Relaxed crystal structures

CeVF6 (C2/m), relaxed in r2SCAN+U:
{"group": "C2/m", "cell": {"a": 10.074, "b": 6.018, "c": 5.832, "beta": 124.89}, "sites": [["Ce", "2a", 0, 0, 0], ["V", "2d", 0, 0.5, 0.5], ["F", "4i", 0.2724, 0, 0.3583], ["F", "8j", 0.0424, 0.2717, 0.7691]]}

VBrF2 (I41/amd), relaxed in r2SCAN+U:
{"group": "I4_1/amd", "origin": 2, "cell": {"a": 8.414, "c": 9.157}, "sites": [["V", "8c", 0, 0, 0], ["Br", "8e", 0, 0.25, 0.1604], ["F", "16g", 0.1601, 0.4101, 0.875]]}

V2NF3 (P4/mmm), relaxed in r2SCAN+U:
{"group": "P4/mmm", "cell": {"a": 4.121, "c": 3.901}, "sites": [["V", "2f", 0, 0.5, 0], ["N", "1a", 0, 0, 0], ["F", "1c", 0.5, 0.5, 0], ["F", "2e", 0, 0.5, 0.5]]}

V2SF4 (P4/nmm), relaxed in r2SCAN+U:
{"group": "P4/nmm", "origin": 2, "cell": {"a": 6.324, "c": 5.302}, "sites": [["V", "4d", 0, 0, 0], ["S", "2c", 0.25, 0.25, 0.2374], ["F", "8i", 0.25, 0.9458, 0.8011]]}

PdVF5 (P42/mnm), relaxed in r2SCAN+U:
{"group": "P4_2/mnm", "cell": {"a": 4.905, "c": 15.525}, "sites": [["Pd", "4e", 0, 0, 0.1882], ["V", "4e", 0, 0, 0.4031], ["F", "4f", 0.3203, 0.3203, 0], ["F", "8j", 0.3125, 0.3125, 0.1944], ["F", "8j", 0.2713, 0.2713, 0.4047]]}

V3SeF7 (C2/c), relaxed in r2SCAN+U:
{"group": "C2/c", "cell": {"a": 9.308, "b": 9.337, "c": 7.534, "beta": 90.46}, "sites": [["V", "4a", 0, 0, 0], ["V", "8f", 0.1347, 0.364, 0.4994], ["Se", "4e", 0, 0.4975, 0.25], ["F", "4e", 0, 0.0046, 0.25], ["F", "8f", 0.0033, 0.2101, 0.9943], ["F", "8f", 0.2102, 0.002, 0.0012], ["F", "8f", 0.2499, 0.2548, 0.667]]}

V3BrF7 (P42/mmc), relaxed in r2SCAN+U:
{"group": "P4_2/mmc", "cell": {"a": 6.681, "c": 7.647}, "sites": [["V", "2a", 0, 0, 0], ["V", "4m", 0.217, 0.5, 0], ["Br", "2f", 0.5, 0.5, 0.25], ["F", "2e", 0, 0, 0.25], ["F", "4i", 0, 0.5, 0.1693], ["F", "8q", 0.2101, 0.2066, 0]]}

GaVF3 (Imma), relaxed in r2SCAN+U:
{"group": "Imma", "cell": {"a": 5.748, "b": 8.186, "c": 5.913}, "sites": [["V", "4a", 0, 0, 0], ["Ga", "4e", 0, 0.25, 0.521], ["F", "4e", 0, 0.25, 0.0515], ["F", "8g", 0.25, 0.9578, 0.25]]}

GaF (P4/nmm), relaxed in r2SCAN+U:
{"group": "P4/nmm", "origin": 2, "cell": {"a": 3.731, "c": 4.612}, "sites": [["F", "2a", 0.75, 0.25, 0], ["Ga", "2c", 0.25, 0.25, 0.2828]]}

FeVF5 (P42/mnm), relaxed in r2SCAN+U:
{"group": "P4_2/mnm", "cell": {"a": 4.881, "c": 15.038}, "sites": [["Fe", "4e", 0, 0, 0.1878], ["V", "4e", 0, 0, 0.3997], ["F", "4f", 0.3195, 0.3195, 0], ["F", "8j", 0.3094, 0.3094, 0.1995], ["F", "8j", 0.2751, 0.2751, 0.3942]]}

VTeF2 (I41/amd), relaxed in r2SCAN+U:
{"group": "I4_1/amd", "origin": 2, "cell": {"a": 9.182, "c": 8.049}, "sites": [["V", "8c", 0, 0, 0], ["Te", "8e", 0, 0.25, 0.209], ["F", "16g", 0.1478, 0.3978, 0.875]]}

Pd2VF7 (P42/mnm), relaxed in r2SCAN+U:
{"group": "P4_2/mnm", "cell": {"a": 4.921, "c": 23.118}, "sites": [["V", "4e", 0, 0, 0.1411], ["Pd", "4e", 0, 0, 0.2878], ["Pd", "4e", 0, 0, 0.4318], ["F", "4f", 0.303, 0.303, 0], ["F", "8j", 0.2891, 0.2891, 0.1435], ["F", "8j", 0.3155, 0.3155, 0.2899], ["F", "8j", 0.305, 0.305, 0.4119]]}

V2SF4 (P4/nmm), relaxed in r2SCAN:
{"group": "P4/nmm", "origin": 2, "cell": {"a": 6.284, "c": 5.3}, "sites": [["V", "4d", 0, 0, 0], ["S", "2c", 0.25, 0.25, 0.2368], ["F", "8i", 0.25, 0.9459, 0.7992]]}
